Relaxed structures from a DFT study of these cases:
- MoO2Cl2 adsorbed on a full inhibitor layer of aniline (bound by aniline → C6H6N* + ½ H2; 2.0 per nm²), less one molecule per cell, on bare W(110)
- the reaction MoO2Cl2 → MoO2Cl* + Cl* at a full inhibitor layer of aniline (bound by aniline → C6H6N* + ½ H2; 2.0 per nm²), less one molecule per cell, on bare W(110)
- the reaction MoO2Cl2 → MoO2Cl* + Cl* at a full inhibitor layer of aniline (bound by aniline → C6H6N* + ½ H2; 2.0 per nm²) on bare W(110)
- MoO2Cl2 adsorbed on a full inhibitor layer of aniline (bound by aniline → C6H6N* + ½ H2; 2.0 per nm²) on bare W(110)

They can include metastable forms and reference structures, such as a clean host or a free molecule. Learned potentials proposed many of the starting structures, and made any amorphous part.

A slab (C18Cl2H18MoN3O2W84), relaxed in r2SCAN+rVV10 with the first 42 atoms held:
128
Lattice="12.9382 0 0 -5.9863 11.47 0 0 0 25" pbc="T T F"
W 3.862 0.273 6
W 11.586 0.819 6
W 6.373 1.365 6
W 1.159 1.912 6
W 8.883 2.458 6
W 3.669 3.004 6
W -1.545 3.55 6
W 6.179 4.096 6
W 0.965 4.643 6
W 8.69 5.189 6
W 3.476 5.735 6
W -1.738 6.281 6
W 5.986 6.827 6
W 0.772 7.374 6
W 8.497 7.92 6
W 3.283 8.466 6
W -1.931 9.012 6
W 5.793 9.558 6
W 0.579 10.104 6
W -4.635 10.651 6
W 3.09 11.197 6
W 0 0 8.235
W 7.724 0.546 8.235
W 2.51 1.092 8.235
W 10.235 1.639 8.235
W 5.021 2.185 8.235
W -0.193 2.731 8.235
W 7.531 3.277 8.235
W 2.317 3.823 8.235
W 10.042 4.37 8.235
W 4.828 4.916 8.235
W -0.386 5.462 8.235
W 7.338 6.008 8.235
W 2.124 6.554 8.235
W -3.09 7.101 8.235
W 4.635 7.647 8.235
W -0.579 8.193 8.235
W 7.145 8.739 8.235
W 1.931 9.285 8.235
W -3.283 9.832 8.235
W 4.441 10.378 8.235
W -0.772 10.924 8.235
W 3.675 3.025 10.438
W 3.465 5.739 10.44
W 8.491 7.947 10.443
W 3.865 0.268 10.493
W 11.595 0.819 10.472
W 6.373 1.349 10.504
W 1.168 1.905 10.459
W 8.86 2.462 10.49
W -1.566 3.548 10.469
W 6.179 4.073 10.461
W 0.953 4.642 10.463
W 8.675 5.191 10.467
W -1.715 6.277 10.455
W 5.972 6.821 10.459
W 0.76 7.365 10.46
W 3.29 8.474 10.481
W -1.928 9.026 10.52
W 5.808 9.58 10.461
W 0.584 10.105 10.5
W -4.627 10.65 10.458
W 3.123 11.203 10.474
W 2.505 1.079 12.582
W 7.357 5.981 12.607
W -3.111 6.994 12.603
W 4.708 7.674 12.61
W 7.145 8.729 12.587
W 1.905 9.224 12.614
W 7.748 0.573 12.723
W 10.262 1.688 12.711
W 4.93 2.227 12.662
W -0.145 2.728 12.697
W 7.46 3.298 12.738
W 2.313 3.836 12.687
W 10.105 4.365 12.694
W 4.852 4.974 12.669
W -0.392 5.467 12.652
W 2.172 6.543 12.689
W -0.532 8.188 12.702
W 4.438 10.393 12.721
W 6.95 11.438 12.708
W -3.293 9.844 12.796
W -0.779 10.977 12.923
O 2.721 10.507 13.859
N 10.24 3.142 14.439
N -0.606 6.843 14.4
C 8.599 7.101 14.502
C 4.092 6.307 14.572
C -1.897 7.388 14.631
C -4.469 8.591 14.577
C 0.558 1.324 14.691
C 11.236 2.186 14.688
C 4.065 3.828 14.713
C -3.031 6.496 14.729
C 10.678 0.853 14.81
Mo 6.417 1.374 14.828
C -0.289 2.523 14.835
N 4.636 2.518 14.795
C 2.605 3.864 14.839
C 4.813 5.052 14.838
C 1.943 5.162 14.797
C 2.649 6.419 14.839
C 5.612 11.207 14.827
O -0.676 11.271 14.822
H 7.744 6.517 14.885
H 4.672 7.203 14.872
C -2.034 8.795 14.94
C -5.931 11.466 14.929
H 1.606 1.439 14.973
H 9.417 2.966 15.013
H 7.504 8.924 14.985
C -3.321 9.387 15.007
H 0.091 7.106 15.092
H 3.949 1.882 15.199
H 0.932 5.148 15.184
H 10.022 5.527 15.201
H 5.262 10.248 15.21
H 9.724 0.738 15.314
Cl 7.488 3.556 15.312
H 5.748 5.067 15.371
H -1.198 9.331 15.371
H -5.276 10.748 15.391
H 2.164 3.126 15.505
H -0.012 3.299 15.543
H 2.308 7.21 15.502
H -3.439 10.276 15.614
Cl 7.727 0.448 16.533

A slab (C18Cl2H18MoN3O2W84), relaxed in r2SCAN+rVV10 with the first 42 atoms held:
128
Lattice="12.9382 0 0 -5.9863 11.47 0 0 0 25" pbc="T T F"
W 3.862 0.273 6
W 11.586 0.819 6
W 6.373 1.365 6
W 1.159 1.912 6
W 8.883 2.458 6
W 3.669 3.004 6
W -1.545 3.55 6
W 6.179 4.096 6
W 0.965 4.643 6
W 8.69 5.189 6
W 3.476 5.735 6
W -1.738 6.281 6
W 5.986 6.827 6
W 0.772 7.374 6
W 8.497 7.92 6
W 3.283 8.466 6
W -1.931 9.012 6
W 5.793 9.558 6
W 0.579 10.104 6
W -4.635 10.651 6
W 3.09 11.197 6
W 0 0 8.235
W 7.724 0.546 8.235
W 2.51 1.092 8.235
W 10.235 1.639 8.235
W 5.021 2.185 8.235
W -0.193 2.731 8.235
W 7.531 3.277 8.235
W 2.317 3.823 8.235
W 10.042 4.37 8.235
W 4.828 4.916 8.235
W -0.386 5.462 8.235
W 7.338 6.008 8.235
W 2.124 6.554 8.235
W -3.09 7.101 8.235
W 4.635 7.647 8.235
W -0.579 8.193 8.235
W 7.145 8.739 8.235
W 1.931 9.285 8.235
W -3.283 9.832 8.235
W 4.441 10.378 8.235
W -0.772 10.924 8.235
W 0.939 4.633 10.442
W 8.695 5.218 10.441
W -1.714 6.273 10.444
W 8.481 7.948 10.436
W 3.843 0.265 10.505
W 11.593 0.825 10.468
W 6.357 1.334 10.453
W 1.171 1.91 10.5
W 8.861 2.464 10.455
W 3.671 3.013 10.492
W -1.569 3.541 10.475
W 6.174 4.079 10.463
W 3.47 5.726 10.474
W 5.965 6.813 10.477
W 0.777 7.391 10.469
W 3.306 8.477 10.471
W -1.938 9.016 10.502
W 5.794 9.576 10.483
W 0.594 10.096 10.489
W -4.632 10.664 10.477
W 3.101 11.176 10.479
W 7.534 3.334 12.542
W -0.423 5.442 12.625
W 7.364 5.972 12.629
W 2.142 6.556 12.57
W -3.096 7.002 12.579
W 4.692 7.639 12.622
W 7.161 8.718 12.588
W 0.039 0.012 12.729
W 7.685 0.515 12.72
W 2.556 1.084 12.714
W 10.2 1.629 12.664
W 5.03 2.147 12.65
W -0.186 2.754 12.742
W 2.228 3.915 12.698
W 10.06 4.358 12.727
W -0.529 8.159 12.699
W 4.489 10.387 12.694
W 4.936 4.909 12.802
W 2.01 9.285 12.754
W -3.3 9.835 12.79
W -0.805 10.844 12.752
O 6.799 2.011 13.853
N 3.748 1.879 14.383
N 9.962 2.981 14.419
N -0.581 6.777 14.388
C 8.614 7.055 14.455
C 2.578 5.428 14.563
C 3.949 6.072 14.568
C -1.879 7.305 14.62
C -4.454 8.545 14.575
C 10.583 0.686 14.75
C 11.018 2.077 14.677
C 3.764 3.273 14.652
C -3.017 6.414 14.668
O -0.753 11.173 14.74
C 2.501 3.972 14.81
H 7.758 6.448 14.814
Mo 1.019 10.71 14.832
C 5.621 11.118 14.764
C 0.406 1.418 14.878
C -0.548 2.512 14.895
H 9.118 2.733 14.933
H 3.988 7.136 14.853
C 0.035 0.039 14.967
C 5.002 3.913 15.005
C -2.027 8.697 14.964
H 7.527 8.878 15.004
C -3.296 9.32 15.012
H 4.231 1.278 15.054
C 5.067 5.309 15.076
H 10.015 5.437 15.138
H 1.808 5.968 15.117
H 0.108 7.048 15.088
H 5.341 10.135 15.146
H 1.416 1.637 15.203
H 9.673 0.501 15.305
H 5.846 3.299 15.29
Cl 2.091 8.646 15.352
H -1.192 9.209 15.42
H -5.255 10.827 15.425
H -0.361 3.375 15.526
H 1.793 3.599 15.543
H 5.916 5.809 15.519
H -3.405 10.207 15.623
Cl 7.834 0.347 16.736

A slab (C18Cl2H18MoN3O2W84), relaxed in r2SCAN+rVV10 with the first 42 atoms held:
128
Lattice="12.9382 0 0 -5.9863 11.47 0 0 0 25" pbc="T T F"
W 3.862 0.273 6
W 11.586 0.819 6
W 6.373 1.365 6
W 1.159 1.912 6
W 8.883 2.458 6
W 3.669 3.004 6
W -1.545 3.55 6
W 6.179 4.096 6
W 0.965 4.643 6
W 8.69 5.189 6
W 3.476 5.735 6
W -1.738 6.281 6
W 5.986 6.827 6
W 0.772 7.374 6
W 8.497 7.92 6
W 3.283 8.466 6
W -1.931 9.012 6
W 5.793 9.558 6
W 0.579 10.104 6
W -4.635 10.651 6
W 3.09 11.197 6
W 0 0 8.235
W 7.724 0.546 8.235
W 2.51 1.092 8.235
W 10.235 1.639 8.235
W 5.021 2.185 8.235
W -0.193 2.731 8.235
W 7.531 3.277 8.235
W 2.317 3.823 8.235
W 10.042 4.37 8.235
W 4.828 4.916 8.235
W -0.386 5.462 8.235
W 7.338 6.008 8.235
W 2.124 6.554 8.235
W -3.09 7.101 8.235
W 4.635 7.647 8.235
W -0.579 8.193 8.235
W 7.145 8.739 8.235
W 1.931 9.285 8.235
W -3.283 9.832 8.235
W 4.441 10.378 8.235
W -0.772 10.924 8.235
W 6.363 1.333 10.449
W 0.944 4.631 10.446
W 0.766 7.369 10.444
W 8.481 7.952 10.441
W 3.848 0.259 10.508
W 11.595 0.825 10.478
W 1.176 1.908 10.503
W 8.864 2.468 10.452
W 3.687 3.014 10.502
W -1.567 3.547 10.474
W 6.184 4.084 10.455
W 8.69 5.214 10.452
W 3.477 5.725 10.471
W -1.718 6.277 10.451
W 5.965 6.817 10.479
W 3.302 8.482 10.464
W -1.939 9.018 10.508
W 5.801 9.585 10.484
W 0.589 10.094 10.493
W -4.634 10.665 10.48
W 3.12 11.201 10.479
W 7.509 3.272 12.535
W 5.033 2.174 12.634
W -0.419 5.452 12.626
W 7.362 5.978 12.639
W 2.152 6.579 12.578
W -3.107 7.017 12.583
W 4.684 7.634 12.627
W 7.136 8.728 12.588
W 1.925 9.194 12.61
W 0.011 0.022 12.744
W 7.723 0.554 12.693
W 2.552 1.067 12.707
W 10.217 1.699 12.701
W -0.175 2.761 12.744
W 2.231 3.936 12.714
W 10.07 4.383 12.722
W -0.517 8.15 12.723
W 4.445 10.415 12.742
W -0.762 10.896 12.748
W 4.96 4.902 12.828
W -3.294 9.849 12.795
O 2.728 10.465 13.96
N 3.769 1.893 14.348
N -0.579 6.773 14.404
N 10.012 3.087 14.452
C 8.622 7.071 14.465
C 3.781 3.296 14.608
C 2.591 5.452 14.58
C 3.969 6.08 14.593
C -1.873 7.309 14.633
C -4.435 8.562 14.568
C 11.053 2.172 14.721
C -3.016 6.429 14.681
C 10.59 0.803 14.799
C 2.515 3.99 14.818
H 7.759 6.474 14.821
O -0.751 11.149 14.8
C 5.596 11.207 14.812
C 0.43 1.454 14.86
C -0.498 2.573 14.901
H 3.996 7.144 14.891
C -2.004 8.709 14.942
C 0.024 0.083 14.977
H 9.168 2.84 14.968
C 5.03 3.908 15
H 7.542 8.904 14.983
C -3.276 9.341 14.998
Mo 1.02 11.001 14.984
H 4.193 1.298 15.061
C 5.093 5.309 15.087
H 10.014 5.45 15.142
H 1.837 6.003 15.149
H 0.111 7.074 15.094
H 1.449 1.651 15.171
H 5.296 10.233 15.202
H 9.66 0.633 15.326
H 5.849 3.283 15.344
H -1.161 9.202 15.402
H -5.279 10.859 15.441
H -0.273 3.439 15.514
H 5.934 5.805 15.548
H 1.84 3.613 15.58
H -3.385 10.215 15.627
Cl 1.627 9.079 16.302
Cl 7.509 1.114 16.647

A slab (C18Cl2H18MoN3O2W84), relaxed in r2SCAN+rVV10 with the first 42 atoms held:
128
Lattice="12.9382 0 0 -5.9863 11.47 0 0 0 25" pbc="T T F"
W 3.862 0.273 6
W 11.586 0.819 6
W 6.373 1.365 6
W 1.159 1.912 6
W 8.883 2.458 6
W 3.669 3.004 6
W -1.545 3.55 6
W 6.179 4.096 6
W 0.965 4.643 6
W 8.69 5.189 6
W 3.476 5.735 6
W -1.738 6.281 6
W 5.986 6.827 6
W 0.772 7.374 6
W 8.497 7.92 6
W 3.283 8.466 6
W -1.931 9.012 6
W 5.793 9.558 6
W 0.579 10.104 6
W -4.635 10.651 6
W 3.09 11.197 6
W 0 0 8.235
W 7.724 0.546 8.235
W 2.51 1.092 8.235
W 10.235 1.639 8.235
W 5.021 2.185 8.235
W -0.193 2.731 8.235
W 7.531 3.277 8.235
W 2.317 3.823 8.235
W 10.042 4.37 8.235
W 4.828 4.916 8.235
W -0.386 5.462 8.235
W 7.338 6.008 8.235
W 2.124 6.554 8.235
W -3.09 7.101 8.235
W 4.635 7.647 8.235
W -0.579 8.193 8.235
W 7.145 8.739 8.235
W 1.931 9.285 8.235
W -3.283 9.832 8.235
W 4.441 10.378 8.235
W -0.772 10.924 8.235
W 6.362 1.349 10.445
W 8.87 2.466 10.441
W 0.945 4.632 10.443
W 8.69 5.21 10.448
W -1.716 6.269 10.441
W 8.477 7.95 10.438
W 3.854 0.269 10.504
W 11.593 0.831 10.479
W 1.176 1.908 10.495
W 3.685 3.014 10.503
W -1.563 3.545 10.475
W 6.178 4.086 10.452
W 3.472 5.732 10.48
W 5.96 6.821 10.48
W 0.784 7.393 10.468
W 3.298 8.493 10.493
W -1.952 8.998 10.479
W 5.79 9.582 10.493
W 0.589 10.099 10.493
W -4.633 10.664 10.474
W 3.105 11.193 10.486
W 7.544 3.325 12.501
W -0.418 5.448 12.626
W 7.369 5.988 12.638
W 2.15 6.572 12.573
W -3.103 7.005 12.578
W 4.674 7.649 12.647
W 7.152 8.719 12.587
W -0.781 10.825 12.609
W 0.041 0.021 12.727
W 7.711 0.544 12.68
W 2.537 1.06 12.706
W 10.16 1.656 12.697
W 5.008 2.189 12.732
W -0.169 2.767 12.728
W 2.251 3.915 12.699
W 10.085 4.376 12.723
W -0.539 8.163 12.666
W 4.483 10.398 12.724
W 4.976 4.894 12.798
W 2.003 9.308 12.809
W -3.277 9.853 12.804
O 6.046 0.704 13.947
N 3.67 1.819 14.412
N 10.056 3.053 14.439
N -0.58 6.815 14.366
C 8.62 7.095 14.476
C 2.639 5.417 14.567
C 4.02 6.022 14.576
C -1.871 7.367 14.581
C -4.451 8.58 14.583
C 10.661 0.754 14.739
C 11.111 2.138 14.656
C 3.731 3.206 14.691
C -3.007 6.478 14.686
C 2.517 3.97 14.826
H 7.772 6.49 14.846
C 5.668 11.163 14.758
C 0.471 1.439 14.879
C -0.458 2.553 14.887
C 5.025 3.797 14.94
H 4.082 7.082 14.891
C -2.01 8.772 14.909
C 0.084 0.067 14.967
H 9.232 2.812 14.985
C 5.142 5.213 15.024
H 7.529 8.918 15.003
C -3.297 9.364 15.003
H 4.147 1.22 15.096
H 1.875 5.991 15.099
H 0.105 7.093 15.068
H 5.365 10.19 15.15
Mo 1.241 11.014 15.13
H 1.484 1.639 15.201
H 10.049 5.509 15.161
H 9.772 0.598 15.331
H 5.833 3.162 15.294
Cl 1.784 8.705 15.378
H -1.195 9.278 15.406
H -5.208 10.846 15.415
H -0.268 3.415 15.517
H 1.755 3.618 15.51
H 5.987 5.669 15.516
H -3.394 10.24 15.633
O 8.291 0.288 16.207
Cl -0.719 11.191 16.559

A slab (C18Cl2H18MoN3O2W84), relaxed in r2SCAN+rVV10 with the first 42 atoms held:
128
Lattice="12.9382 0 0 -5.9863 11.47 0 0 0 25" pbc="T T F"
W 3.862 0.273 6
W 11.586 0.819 6
W 6.373 1.365 6
W 1.159 1.912 6
W 8.883 2.458 6
W 3.669 3.004 6
W -1.545 3.55 6
W 6.179 4.096 6
W 0.965 4.643 6
W 8.69 5.189 6
W 3.476 5.735 6
W -1.738 6.281 6
W 5.986 6.827 6
W 0.772 7.374 6
W 8.497 7.92 6
W 3.283 8.466 6
W -1.931 9.012 6
W 5.793 9.558 6
W 0.579 10.104 6
W -4.635 10.651 6
W 3.09 11.197 6
W 0 0 8.235
W 7.724 0.546 8.235
W 2.51 1.092 8.235
W 10.235 1.639 8.235
W 5.021 2.185 8.235
W -0.193 2.731 8.235
W 7.531 3.277 8.235
W 2.317 3.823 8.235
W 10.042 4.37 8.235
W 4.828 4.916 8.235
W -0.386 5.462 8.235
W 7.338 6.008 8.235
W 2.124 6.554 8.235
W -3.09 7.101 8.235
W 4.635 7.647 8.235
W -0.579 8.193 8.235
W 7.145 8.739 8.235
W 1.931 9.285 8.235
W -3.283 9.832 8.235
W 4.441 10.378 8.235
W -0.772 10.924 8.235
W 0.946 4.637 10.445
W 8.482 7.941 10.434
W 3.315 8.465 10.44
W 3.846 0.261 10.485
W 11.599 0.827 10.467
W 6.374 1.332 10.468
W 1.177 1.906 10.503
W 8.858 2.467 10.463
W 3.687 3.017 10.506
W -1.57 3.538 10.465
W 6.171 4.087 10.46
W 8.675 5.195 10.455
W 3.47 5.725 10.484
W -1.718 6.279 10.456
W 5.964 6.81 10.476
W 0.773 7.379 10.478
W -1.929 9.01 10.522
W 5.802 9.582 10.478
W 0.577 10.092 10.476
W -4.622 10.66 10.476
W 3.112 11.206 10.459
W 4.988 2.178 12.629
W 7.48 3.307 12.58
W -0.458 5.386 12.624
W 7.334 5.961 12.631
W 2.074 6.6 12.641
W -3.107 6.998 12.57
W 4.679 7.654 12.605
W 7.174 8.714 12.584
W 2.03 9.357 12.573
W 7.697 0.515 12.706
W 2.553 1.06 12.704
W 10.213 1.624 12.656
W -0.178 2.734 12.737
W 2.21 3.954 12.724
W 10.053 4.343 12.726
W 4.499 10.379 12.696
W -0.781 10.913 12.724
W -5.934 11.464 12.737
W 4.898 4.92 12.828
W -3.274 9.829 12.758
W -0.537 8.079 12.904
O 1.29 8.137 14.062
N 3.772 1.921 14.36
N 10.058 3.01 14.405
C 8.569 7.05 14.422
N -0.685 6.525 14.462
C -4.39 8.543 14.545
C 11.077 2.073 14.649
C 3.725 3.333 14.608
C 2.433 5.422 14.619
C 3.765 6.142 14.622
C -3.113 6.325 14.641
C 10.586 0.694 14.742
C -1.925 7.141 14.705
Mo 0.913 10.099 14.712
O -0.691 11.024 14.722
Cl 7.293 1.907 14.766
C 2.43 3.96 14.831
H 7.665 6.507 14.776
C 5.609 11.105 14.755
C 0.446 1.366 14.866
C -0.484 2.481 14.883
H 9.221 2.799 14.943
H 3.739 7.199 14.928
C 0.036 -0.001 14.963
C 4.919 4.03 15.031
H 7.609 8.933 14.967
C -3.192 9.259 14.987
H 4.218 1.339 15.071
H 9.842 5.336 15.091
C 4.913 5.424 15.11
H 0.028 6.788 15.139
C -1.963 8.527 15.059
H 1.461 1.56 15.192
H 1.657 5.91 15.204
H 5.31 10.136 15.159
H 9.678 0.524 15.314
H 5.761 3.469 15.401
H -5.269 10.776 15.432
H -0.295 3.337 15.523
H 1.765 3.54 15.58
H 5.737 5.96 15.558
H -3.292 10.137 15.616
H -1.155 8.937 15.656
Cl 2.383 10.041 16.535

A slab (C12Cl2H12MoN2O2W84), relaxed in r2SCAN+rVV10 with the first 42 atoms held:
115
Lattice="12.9382 0 0 -5.9863 11.47 0 0 0 22.5" pbc="T T F"
W 3.862 0.273 6
W 11.586 0.819 6
W 6.373 1.365 6
W 1.159 1.912 6
W 8.883 2.458 6
W 3.669 3.004 6
W -1.545 3.55 6
W 6.179 4.096 6
W 0.965 4.643 6
W 8.69 5.189 6
W 3.476 5.735 6
W -1.738 6.281 6
W 5.986 6.827 6
W 0.772 7.374 6
W 8.497 7.92 6
W 3.283 8.466 6
W -1.931 9.012 6
W 5.793 9.558 6
W 0.579 10.104 6
W -4.635 10.651 6
W 3.09 11.197 6
W 0 0 8.235
W 7.724 0.546 8.235
W 2.51 1.092 8.235
W 10.235 1.639 8.235
W 5.021 2.185 8.235
W -0.193 2.731 8.235
W 7.531 3.277 8.235
W 2.317 3.823 8.235
W 10.042 4.37 8.235
W 4.828 4.916 8.235
W -0.386 5.462 8.235
W 7.338 6.008 8.235
W 2.124 6.554 8.235
W -3.09 7.101 8.235
W 4.635 7.647 8.235
W -0.579 8.193 8.235
W 7.145 8.739 8.235
W 1.931 9.285 8.235
W -3.283 9.832 8.235
W 4.441 10.378 8.235
W -0.772 10.924 8.235
W 6.374 1.346 10.438
W 8.864 2.478 10.447
W 0.937 4.629 10.439
W 0.804 7.379 10.415
W 3.836 0.274 10.469
W 11.58 0.823 10.475
W 1.156 1.909 10.496
W 3.682 3.016 10.501
W -1.579 3.535 10.457
W 6.183 4.087 10.463
W 8.693 5.214 10.46
W 3.477 5.733 10.48
W -1.743 6.285 10.477
W 5.975 6.818 10.485
W 8.518 7.946 10.507
W 3.303 8.481 10.491
W -1.923 9.016 10.494
W 5.794 9.57 10.499
W 0.594 10.079 10.462
W -4.639 10.664 10.459
W 3.084 11.188 10.488
W 7.5 3.272 12.527
W -0.404 5.375 12.549
W 7.682 0.536 12.605
W 7.384 6.017 12.636
W 2.088 6.57 12.581
W -0.493 8.119 12.601
W 7.162 8.69 12.616
W -0.759 10.904 12.629
W 2.531 1.098 12.659
W 10.164 1.649 12.668
W 5.031 2.156 12.677
W -0.201 2.717 12.746
W 2.224 3.935 12.715
W 10.089 4.41 12.713
W -3.073 7.058 12.73
W 4.673 7.627 12.663
W 1.95 9.297 12.742
W 4.441 10.381 12.726
W -5.967 11.448 12.727
W 4.953 4.884 12.787
W -3.314 9.943 12.873
O -1.792 7.841 14.133
N 3.752 1.852 14.362
N 10.005 3.076 14.411
C 3.795 3.254 14.626
C 2.663 5.44 14.562
C 4.045 6.05 14.556
C 10.987 2.092 14.672
C 10.484 0.714 14.765
C 2.548 3.984 14.817
Mo -1.163 9.682 14.754
O -3.069 10.012 14.775
C 5.502 11.113 14.75
C 0.357 1.332 14.946
C -0.555 2.457 14.904
H 9.155 2.911 14.941
H 4.094 7.119 14.855
C 5.066 3.854 14.956
C 5.179 5.262 15.016
C 6.889 11.446 14.982
H 4.125 1.25 15.104
H 1.894 6.024 15.082
H 5.197 10.134 15.132
Cl 1.251 8.803 15.158
H 9.576 0.545 15.337
H 1.372 1.522 15.274
H 5.881 3.214 15.279
H 6.054 5.743 15.436
H -5.359 10.706 15.368
H -0.346 3.328 15.517
H 1.849 3.622 15.564
Cl -0.689 11.307 16.406

A slab (C12Cl2H12MoN2O2W84), relaxed in r2SCAN+rVV10 with the first 42 atoms held:
115
Lattice="12.9382 0 0 -5.9863 11.47 0 0 0 22.5" pbc="T T F"
W 3.862 0.273 6
W 11.586 0.819 6
W 6.373 1.365 6
W 1.159 1.912 6
W 8.883 2.458 6
W 3.669 3.004 6
W -1.545 3.55 6
W 6.179 4.096 6
W 0.965 4.643 6
W 8.69 5.189 6
W 3.476 5.735 6
W -1.738 6.281 6
W 5.986 6.827 6
W 0.772 7.374 6
W 8.497 7.92 6
W 3.283 8.466 6
W -1.931 9.012 6
W 5.793 9.558 6
W 0.579 10.104 6
W -4.635 10.651 6
W 3.09 11.197 6
W 0 0 8.235
W 7.724 0.546 8.235
W 2.51 1.092 8.235
W 10.235 1.639 8.235
W 5.021 2.185 8.235
W -0.193 2.731 8.235
W 7.531 3.277 8.235
W 2.317 3.823 8.235
W 10.042 4.37 8.235
W 4.828 4.916 8.235
W -0.386 5.462 8.235
W 7.338 6.008 8.235
W 2.124 6.554 8.235
W -3.09 7.101 8.235
W 4.635 7.647 8.235
W -0.579 8.193 8.235
W 7.145 8.739 8.235
W 1.931 9.285 8.235
W -3.283 9.832 8.235
W 4.441 10.378 8.235
W -0.772 10.924 8.235
W 6.374 1.345 10.439
W 8.871 2.473 10.438
W -1.72 6.265 10.434
W 3.848 0.277 10.487
W 11.59 0.829 10.477
W 1.165 1.903 10.505
W 3.68 3.011 10.507
W -1.568 3.543 10.478
W 6.18 4.08 10.458
W 0.943 4.629 10.451
W 8.69 5.198 10.462
W 3.473 5.724 10.48
W 5.983 6.832 10.499
W 0.774 7.38 10.461
W 8.494 7.93 10.481
W 3.295 8.48 10.467
W -1.93 9.011 10.467
W 5.796 9.582 10.49
W 0.577 10.09 10.459
W -4.638 10.636 10.508
W 3.097 11.208 10.474
W 7.485 3.215 12.517
W 7.684 0.511 12.61
W -0.447 5.445 12.606
W 2.126 6.581 12.603
W -3.048 7.127 12.558
W 4.638 7.635 12.631
W 1.958 9.282 12.617
W -0.731 10.863 12.578
W 2.536 1.064 12.693
W 10.15 1.664 12.681
W 5.017 2.14 12.691
W -0.195 2.75 12.745
W 2.222 3.92 12.713
W 10.063 4.381 12.727
W 7.395 5.905 12.661
W -0.524 8.179 12.657
W 4.437 10.365 12.681
W 0.003 0.007 12.753
W 4.984 4.899 12.798
W 7.128 8.723 12.777
W -3.231 9.836 12.769
O 8.949 6.052 14.156
N 3.744 1.822 14.402
N 9.941 3.079 14.431
C 3.772 3.234 14.643
C 2.627 5.418 14.57
C 4.003 6.044 14.579
C 10.924 2.113 14.718
Mo -4.149 7.982 14.695
C 5.464 11.144 14.749
C 10.441 0.736 14.781
C 2.524 3.96 14.823
Cl -0.787 6.808 14.79
O 7.024 8.467 14.785
C 0.307 1.386 14.915
C -0.62 2.498 14.901
H 9.072 2.906 14.931
H 4.042 7.102 14.894
C 12.834 0.02 14.974
C 5.04 3.851 14.966
C 5.137 5.26 15.036
H 1.848 5.992 15.086
H 5.182 10.154 15.114
H 4.1 1.243 15.159
H 1.318 1.584 15.249
H 9.512 0.542 15.309
H 5.865 3.226 15.29
Cl -2.918 9.884 15.383
H -5.423 10.765 15.413
H -0.407 3.379 15.499
H 6 5.747 15.473
H 1.817 3.6 15.565

A slab (C12Cl2H12MoN2O2W84), relaxed in r2SCAN+rVV10 with the first 42 atoms held:
115
Lattice="12.9382 0 0 -5.9863 11.47 0 0 0 22.5" pbc="T T F"
W 3.862 0.273 6
W 11.586 0.819 6
W 6.373 1.365 6
W 1.159 1.912 6
W 8.883 2.458 6
W 3.669 3.004 6
W -1.545 3.55 6
W 6.179 4.096 6
W 0.965 4.643 6
W 8.69 5.189 6
W 3.476 5.735 6
W -1.738 6.281 6
W 5.986 6.827 6
W 0.772 7.374 6
W 8.497 7.92 6
W 3.283 8.466 6
W -1.931 9.012 6
W 5.793 9.558 6
W 0.579 10.104 6
W -4.635 10.651 6
W 3.09 11.197 6
W 0 0 8.235
W 7.724 0.546 8.235
W 2.51 1.092 8.235
W 10.235 1.639 8.235
W 5.021 2.185 8.235
W -0.193 2.731 8.235
W 7.531 3.277 8.235
W 2.317 3.823 8.235
W 10.042 4.37 8.235
W 4.828 4.916 8.235
W -0.386 5.462 8.235
W 7.338 6.008 8.235
W 2.124 6.554 8.235
W -3.09 7.101 8.235
W 4.635 7.647 8.235
W -0.579 8.193 8.235
W 7.145 8.739 8.235
W 1.931 9.285 8.235
W -3.283 9.832 8.235
W 4.441 10.378 8.235
W -0.772 10.924 8.235
W 6.369 1.333 10.442
W 8.861 2.475 10.441
W 0.941 4.631 10.443
W 0.788 7.372 10.434
W 3.843 0.257 10.508
W 11.582 0.827 10.47
W 1.167 1.911 10.499
W 3.682 3.002 10.505
W -1.577 3.545 10.46
W 6.181 4.082 10.455
W 8.699 5.214 10.463
W 3.476 5.726 10.475
W -1.732 6.3 10.48
W 5.977 6.818 10.482
W 8.511 7.948 10.486
W 3.301 8.478 10.475
W -1.93 9.009 10.483
W 5.8 9.573 10.499
W 0.568 10.067 10.472
W -4.637 10.675 10.47
W 3.093 11.203 10.474
W 7.49 3.26 12.523
W 7.707 0.529 12.585
W -0.416 5.414 12.558
W 7.359 6.008 12.601
W 2.127 6.568 12.576
W 7.15 8.711 12.595
W 2.002 9.283 12.599
W 0.013 0.004 12.714
W 2.536 1.103 12.704
W 10.172 1.66 12.675
W 5.025 2.157 12.652
W -0.198 2.725 12.74
W 2.218 3.932 12.724
W 10.088 4.38 12.678
W 4.669 7.636 12.669
W 4.454 10.382 12.722
W -0.71 10.878 12.668
W 4.937 4.883 12.788
W -3.076 7.098 12.777
W -0.49 8.103 12.78
W -3.31 9.856 12.805
N 3.753 1.883 14.36
N 9.989 3.082 14.42
C 3.788 3.284 14.627
C 2.635 5.457 14.573
C 4.018 6.07 14.557
C 10.97 2.103 14.695
O -0.211 8.118 14.746
C 10.482 0.726 14.783
C 2.533 4.001 14.83
H 4.07 7.141 14.848
Mo -2.009 8.728 14.811
O -3.259 10.142 14.799
C 5.501 11.128 14.756
C 0.351 1.354 14.917
C -0.568 2.478 14.896
H 9.125 2.892 14.92
C 5.055 3.889 14.967
C 5.157 5.293 15.023
C 6.889 11.464 14.966
H 4.131 1.266 15.083
H 1.862 6.047 15.082
H 5.203 10.145 15.13
Cl -0.472 10.924 15.14
H 1.367 1.547 15.244
H 9.561 0.54 15.328
H 5.878 3.255 15.279
Cl -3.27 6.807 15.29
H -5.347 10.73 15.34
H 6.031 5.786 15.431
H -0.357 3.341 15.519
H 1.844 3.631 15.583
